Relaxed structures: F-43m ZnSe(110) on P-4m2 InGaSb2(100) [zincblende (110)]

4 cells of ZnSe(110) on 3 of InGaSb2(100), with [1-10] along [011]; the film is strained by −2.0% and −3.6% in the plane and +2.3% along its normal. The learned potential PET-MAD placed the film on the substrate, for up to three pairs of terminations. DFT then relaxed up to 6 Å on each side of the interface, with the rest of the substrate held and the rest of the film rigid, and the same atoms of each slab alone.

The interface (15 Ga, 15 In, 30 Sb, 40 Se and 40 Zn atoms), relaxed in r2SCAN+rVV10:
140
Lattice="4.4447 6.3882 0 -8.8893 6.3882 0 0 0 56" pbc="T T F"
Sb -0.003 1.559 7.394
Sb -4.447 7.947 7.394
Sb -0.003 7.947 7.394
Ga -2.225 2.757 8.255
Ga -6.67 9.146 8.255
Ga -2.225 9.146 8.255
In 0.003 0.08 9.827
In -4.442 6.468 9.827
In 0.003 6.468 9.827
Sb -2.223 4.736 9.988
Sb 2.222 4.736 9.988
Sb -2.223 11.124 9.988
Sb 0 1.708 12.155
Ga -2.222 3.194 12.155
Ga 2.222 3.194 12.155
Sb -4.445 8.096 12.155
Sb 0 8.096 12.155
Ga -2.222 9.582 12.155
In 0 0 14.377
Sb -2.222 4.681 14.377
Sb 2.222 4.681 14.377
In -4.445 6.388 14.377
In 0 6.388 14.377
Sb -2.222 11.069 14.377
Sb 0 1.708 16.6
Ga -2.222 3.194 16.6
Ga 2.222 3.194 16.6
Sb -4.445 8.096 16.6
Sb 0 8.096 16.6
Ga -2.222 9.582 16.6
In 0 0 18.822
Sb -2.222 4.681 18.822
Sb 2.222 4.681 18.822
In -4.445 6.388 18.822
In 0 6.388 18.822
Sb -2.222 11.069 18.822
Sb 0 1.708 21.044
Ga -2.222 3.194 21.044
Ga 2.222 3.194 21.044
Sb -4.445 8.096 21.044
Sb 0 8.096 21.044
Ga -2.222 9.582 21.044
Sb -2.209 4.737 23.202
In 4.404 6.353 23.239
Sb -2.243 11.093 23.211
Sb 2.191 4.638 23.316
In -4.449 6.407 23.29
In 0.008 6.447 23.33
Sb -0.051 1.709 25.416
Ga -2.184 3.285 25.398
Ga -2.285 9.644 25.41
Sb -0.011 8.251 25.491
Ga -6.626 9.384 25.46
Sb -4.383 7.99 25.617
Sb 1.949 4.856 27.308
Sb -1.879 4.657 27.614
In -4.329 5.929 27.62
In 4.272 6.382 27.597
Sb -2.452 11.077 27.65
In -0.127 6.917 27.957
Zn -0.95 3.514 29.804
Se 1.488 4.169 29.874
Se -2.96 7.42 29.924
Se -0.8 1.065 29.982
Zn -2.682 9.838 29.988
Zn 1.294 6.709 30.089
Se -4.787 3.976 30.252
Zn -4.876 6.261 30.747
Zn -6.197 9.832 31.937
Zn -8.621 6.626 32.027
Zn -1.881 6.624 32.022
Se -3.946 10.615 31.971
Se -1.657 4.205 32.088
Se 0.414 7.342 32.239
Se -6.332 7.427 32.16
Zn -3.894 3.346 32.343
Se -0.678 1.006 34.136
Se 1.641 4.142 34.078
Se -2.905 7.404 34.115
Zn -2.979 9.823 34.094
Zn -0.654 3.429 34.153
Se -5.141 4.223 34.205
Zn 1.521 6.532 34.206
Zn -5.176 6.633 34.17
Zn -4.051 3.417 36.187
Se -1.78 4.201 36.187
Zn -8.496 6.611 36.187
Zn -1.829 6.611 36.187
Se -6.225 7.396 36.187
Se 0.442 7.396 36.187
Zn -6.273 9.805 36.187
Se -4.003 10.59 36.187
Se -0.669 1.007 38.228
Zn -0.718 3.417 38.228
Se -5.114 4.201 38.228
Se 1.553 4.201 38.228
Zn -5.162 6.611 38.228
Zn 1.505 6.611 38.228
Se -2.892 7.396 38.228
Zn -2.94 9.805 38.228
Zn -4.051 3.417 40.269
Se -1.78 4.201 40.269
Zn -8.496 6.611 40.269
Zn -1.829 6.611 40.269
Se -6.225 7.396 40.269
Se 0.442 7.396 40.269
Zn -6.273 9.805 40.269
Se -4.003 10.59 40.269
Se -0.669 1.007 42.309
Zn -0.718 3.417 42.31
Se -5.114 4.201 42.309
Se 1.553 4.201 42.309
Zn -5.162 6.611 42.31
Zn 1.505 6.611 42.31
Se -2.892 7.396 42.309
Zn -2.94 9.805 42.31
Zn -4.037 3.408 44.316
Zn -8.482 6.602 44.316
Zn -1.815 6.602 44.316
Zn -6.26 9.796 44.316
Se -1.761 4.188 44.373
Se -6.206 7.382 44.373
Se 0.461 7.382 44.373
Se -3.983 10.576 44.373
Se -0.67 1.011 46.347
Se -5.115 4.205 46.347
Se 1.552 4.205 46.347
Se -2.892 7.399 46.347
Zn -0.731 3.433 46.483
Zn -5.175 6.627 46.483
Zn 1.492 6.627 46.483
Zn -2.953 9.821 46.483
Zn -3.713 3.167 47.955
Zn -8.158 6.361 47.955
Zn -1.491 6.361 47.955
Zn -5.936 9.555 47.955
Se -1.662 4.11 48.618
Se -6.107 7.304 48.618
Se 0.56 7.304 48.618
Se -3.884 10.498 48.618

The strained slab of F-43m ZnSe(110) alone (40 Se and 40 Zn atoms), relaxed in r2SCAN+rVV10:
80
Lattice="4.4447 6.3882 0 -8.8893 6.3882 0 0 0 32" pbc="T T F"
Se -0.556 0.908 6.63
Se -5.001 4.101 6.629
Se 1.666 4.102 6.63
Se -2.779 7.296 6.628
Zn -0.386 3.159 7.294
Zn -4.83 6.352 7.293
Zn 1.837 6.353 7.293
Zn -2.608 9.546 7.293
Zn -4.071 3.425 8.766
Zn -8.515 6.618 8.766
Zn -1.849 6.619 8.766
Zn -6.293 9.812 8.766
Se -1.787 4.197 8.902
Se -6.232 7.39 8.901
Se 0.435 7.39 8.902
Se -4.009 10.584 8.901
Se -0.656 0.985 10.877
Zn -0.71 3.399 10.933
Se -5.101 4.179 10.878
Se 1.566 4.179 10.877
Zn -5.155 6.594 10.932
Zn 1.512 6.594 10.932
Se -2.879 7.373 10.878
Zn -2.933 9.788 10.932
Zn -4.059 3.41 12.94
Se -1.788 4.194 12.94
Zn -8.504 6.604 12.94
Zn -1.837 6.604 12.94
Se -6.233 7.388 12.94
Se 0.434 7.388 12.94
Zn -6.281 9.798 12.94
Se -4.011 10.583 12.94
Se -0.677 1 14.981
Zn -0.726 3.41 14.981
Se -5.122 4.194 14.981
Se 1.545 4.194 14.981
Zn -5.17 6.604 14.981
Zn 1.497 6.604 14.981
Se -2.9 7.388 14.981
Zn -2.948 9.798 14.981
Zn -4.059 3.41 17.022
Se -1.788 4.194 17.022
Zn -8.504 6.604 17.022
Zn -1.837 6.604 17.022
Se -6.233 7.388 17.022
Se 0.434 7.388 17.022
Zn -6.281 9.798 17.022
Se -4.011 10.583 17.022
Se -0.677 1 19.063
Zn -0.726 3.41 19.063
Se -5.122 4.194 19.063
Se 1.545 4.194 19.063
Zn -5.17 6.604 19.063
Zn 1.497 6.604 19.063
Se -2.9 7.388 19.063
Zn -2.948 9.798 19.063
Zn -4.045 3.401 21.07
Se -1.769 4.181 21.126
Zn -8.49 6.595 21.07
Zn -1.823 6.595 21.07
Se -6.214 7.375 21.126
Se 0.453 7.375 21.126
Zn -6.267 9.789 21.07
Se -3.991 10.569 21.126
Se -0.678 1.004 23.101
Se -5.123 4.198 23.101
Se 1.544 4.198 23.101
Se -2.9 7.392 23.101
Zn -0.739 3.426 23.236
Zn -5.183 6.62 23.236
Zn 1.484 6.62 23.236
Zn -2.961 9.814 23.236
Zn -3.721 3.159 24.708
Zn -8.166 6.354 24.708
Zn -1.499 6.354 24.708
Zn -5.944 9.548 24.708
Se -1.67 4.103 25.372
Se -6.115 7.297 25.372
Se 0.552 7.297 25.372
Se -3.892 10.491 25.372

The interface (15 Ga, 15 In, 30 Sb, 40 Se and 40 Zn atoms), relaxed in r2SCAN+rVV10:
140
Lattice="4.4447 6.3882 0 -8.8893 6.3882 0 0 0 56" pbc="T T F"
Sb -2.229 4.46 7.509
Sb 2.215 4.46 7.509
Sb -2.229 10.848 7.509
In -4.452 5.939 8.259
In -0.007 5.939 8.259
In -4.452 12.327 8.259
Ga -2.217 3.246 9.891
Ga 2.228 3.246 9.891
Ga -2.217 9.634 9.891
Sb 0.003 1.752 9.951
Sb -4.441 8.14 9.951
Sb 0.003 8.14 9.951
In 0 0 12.168
Sb -2.222 4.681 12.168
Sb 2.222 4.681 12.168
In -4.445 6.388 12.168
In 0 6.388 12.168
Sb -2.222 11.069 12.168
Sb 0 1.708 14.391
Ga -2.222 3.194 14.391
Ga 2.222 3.194 14.391
Sb -4.445 8.096 14.391
Sb 0 8.096 14.391
Ga -2.222 9.582 14.391
In 0 0 16.613
Sb -2.222 4.681 16.613
Sb 2.222 4.681 16.613
In -4.445 6.388 16.613
In 0 6.388 16.613
Sb -2.222 11.069 16.613
Sb 0 1.708 18.835
Ga -2.222 3.194 18.835
Ga 2.222 3.194 18.835
Sb -4.445 8.096 18.835
Sb 0 8.096 18.835
Ga -2.222 9.582 18.835
In 0 0 21.058
Sb -2.222 4.681 21.058
Sb 2.222 4.681 21.058
In -4.445 6.388 21.058
In 0 6.388 21.058
Sb -2.222 11.069 21.058
Sb 0.012 1.741 23.23
Ga -2.257 9.516 23.226
Ga -2.203 3.19 23.262
Ga 2.216 3.236 23.297
Sb -0.002 8.106 23.277
Sb -4.481 8.035 23.36
In -0.003 0.063 25.433
Sb -2.329 11.049 25.376
Sb -2.078 4.591 25.537
Sb 2.2 4.796 25.456
In -4.401 6.083 25.452
In -0.009 6.525 25.584
Sb -4.621 8.075 27.387
Ga -2.029 2.881 27.636
Ga -2.437 9.583 27.575
Sb 0.275 1.584 27.723
Ga 2.191 3.491 27.756
Sb -0.206 8.245 27.843
Se -0.866 4.279 29.782
Zn -7.631 6.736 29.803
Se -3.089 10.667 29.775
Se -5.231 7.458 29.898
Zn -5.523 10.055 29.866
Zn -0.488 6.705 29.962
Se 1.897 7.046 30.148
Zn -2.745 2.971 30.536
Zn 0.257 3.433 31.876
Zn -4.01 6.582 31.851
Se -1.784 7.428 31.912
Zn -2.04 9.83 31.857
Se 0.491 1.013 32.038
Se -4.164 4.174 31.994
Se 2.571 4.113 32.108
Zn 2.715 6.494 32.279
Zn -3.028 3.431 34.037
Se -0.75 4.193 33.994
Zn -0.81 6.608 34.004
Se -5.075 7.304 33.978
Se -2.958 10.568 34.006
Zn -7.366 6.598 34.067
Se 1.465 7.407 34.108
Zn -5.204 9.698 34.084
Se 0.383 0.987 36.077
Zn 0.335 3.396 36.077
Se -4.062 4.181 36.077
Se 2.606 4.181 36.077
Zn -4.11 6.59 36.077
Zn 2.557 6.59 36.077
Se -1.839 7.375 36.077
Zn -1.887 9.784 36.077
Zn -2.998 3.396 38.118
Se -0.728 4.181 38.118
Zn -7.443 6.59 38.118
Zn -0.776 6.59 38.118
Se -5.173 7.375 38.118
Se 1.494 7.375 38.118
Zn -5.221 9.784 38.118
Se -2.95 10.569 38.118
Se 0.383 0.987 40.159
Zn 0.335 3.396 40.159
Se -4.062 4.181 40.159
Se 2.606 4.181 40.159
Zn -4.11 6.59 40.159
Zn 2.557 6.59 40.159
Se -1.839 7.375 40.159
Zn -1.887 9.784 40.159
Zn -2.998 3.396 42.2
Se -0.728 4.181 42.2
Zn -7.443 6.59 42.2
Zn -0.776 6.59 42.2
Se -5.173 7.375 42.2
Se 1.494 7.375 42.2
Zn -5.221 9.784 42.2
Se -2.95 10.569 42.2
Zn 0.349 3.387 44.206
Zn -4.096 6.581 44.206
Zn 2.571 6.581 44.206
Zn -1.874 9.776 44.206
Se 0.403 0.973 44.263
Se -4.042 4.167 44.263
Se 2.625 4.167 44.263
Se -1.82 7.361 44.263
Se -0.729 4.184 46.238
Se -5.173 7.378 46.238
Se 1.494 7.378 46.238
Se -2.951 10.572 46.238
Zn -3.012 3.412 46.373
Zn -7.457 6.606 46.373
Zn -0.789 6.606 46.373
Zn -5.234 9.8 46.373
Zn 0.672 3.146 47.845
Zn -3.772 6.34 47.845
Zn 2.895 6.34 47.845
Zn -1.55 9.534 47.845
Se 0.502 0.895 48.508
Se -3.943 4.089 48.508
Se 2.724 4.089 48.508
Se -1.721 7.283 48.508
